Relaxed structures: Pm-3m TaIr3(100) on Fm-3m PaAs(100)

1 cell of TaIr3(100) on 1 of PaAs(100), with [001] along [011]; the film is strained by +5.0% and +5.0% in the plane and −3.2% along its normal. The learned potential PET-MAD placed the film on the substrate, for up to three pairs of terminations. DFT then relaxed up to 6 Å on each side of the interface, with the rest of the substrate held and the rest of the film rigid, and the same atoms of each slab alone.

The interface (4 As, 9 Ir, 4 Pa and 3 Ta atoms), relaxed in r2SCAN+rVV10:
20
Lattice="4.0782 0 0 0 4.0782 0 0 0 33.6" pbc="T T F"
As 0.005 4.049 6.728
Pa 2.049 2.017 7.098
Pa 0.011 0 9.729
As 2.045 2.04 9.838
As 0.016 0.007 12.563
Pa 2.057 2.046 12.731
Pa 0.019 0.011 15.395
As 2.057 2.05 15.671
Ir 2.065 0.015 17.557
Ir 0.025 2.054 17.558
Ta 0.027 0.015 19.385
Ir 2.062 2.054 19.366
Ir 2.065 0.015 21.277
Ir 0.025 2.054 21.277
Ta 0.025 0.015 23.072
Ir 2.064 2.054 23.141
Ir 2.064 0.015 25.061
Ir 0.03 2.051 25.062
Ta 0.023 0.018 26.784
Ir 2.072 2.049 26.857

The strained slab of Pm-3m TaIr3(100) alone (9 Ir and 3 Ta atoms), relaxed in r2SCAN+rVV10:
12
Lattice="4.0782 0 0 0 4.0782 0 0 0 22.4" pbc="T T F"
Ir 2.082 0.024 6.645
Ir 0.043 2.063 6.645
Ta 0.043 0.024 8.248
Ir 2.082 2.063 8.341
Ir 2.081 0.024 10.283
Ir 0.043 2.062 10.283
Ta 0.042 0.024 12.028
Ir 2.081 2.063 12.098
Ir 2.081 0.024 14.018
Ir 0.047 2.06 14.019
Ta 0.04 0.026 15.741
Ir 2.09 2.058 15.814

The interface (4 As, 9 Ir, 4 Pa and 3 Ta atoms), relaxed in r2SCAN+rVV10:
20
Lattice="4.0782 0 0 0 4.0782 0 0 0 33.6" pbc="T T F"
As 0.005 4.049 6.524
Pa 2.049 2.017 6.894
Pa 0.011 0 9.525
As 2.045 2.04 9.634
Pa 2.049 2.058 12.424
As 0.01 0.019 12.521
As 2.048 2.074 15.268
Pa 0.009 0.034 15.492
Ta 2.05 2.08 17.906
Ir 0.011 0.04 17.968
Ir 2.05 0.041 19.695
Ir 0.011 2.081 19.695
Ir 0.011 0.042 21.601
Ta 2.049 2.081 21.651
Ir 2.05 0.042 23.432
Ir 0.01 2.082 23.431
Ir 0.009 0.039 25.366
Ta 2.051 2.083 25.424
Ir 2.051 0.044 27.088
Ir 0.013 2.077 27.087

The strained slab of Pm-3m TaIr3(100) alone (9 Ir and 3 Ta atoms), relaxed in r2SCAN+rVV10:
12
Lattice="4.0782 0 0 0 4.0782 0 0 0 22.4" pbc="T T F"
Ir 0.02 0.047 6.669
Ta 2.05 2.094 6.735
Ir 2.056 0.051 8.422
Ir 0.015 2.088 8.422
Ir 0.016 0.051 10.347
Ta 2.055 2.09 10.399
Ir 2.055 0.05 12.162
Ir 0.015 2.091 12.161
Ir 0.015 0.048 14.096
Ta 2.056 2.092 14.154
Ir 2.056 0.052 15.817
Ir 0.018 2.086 15.816
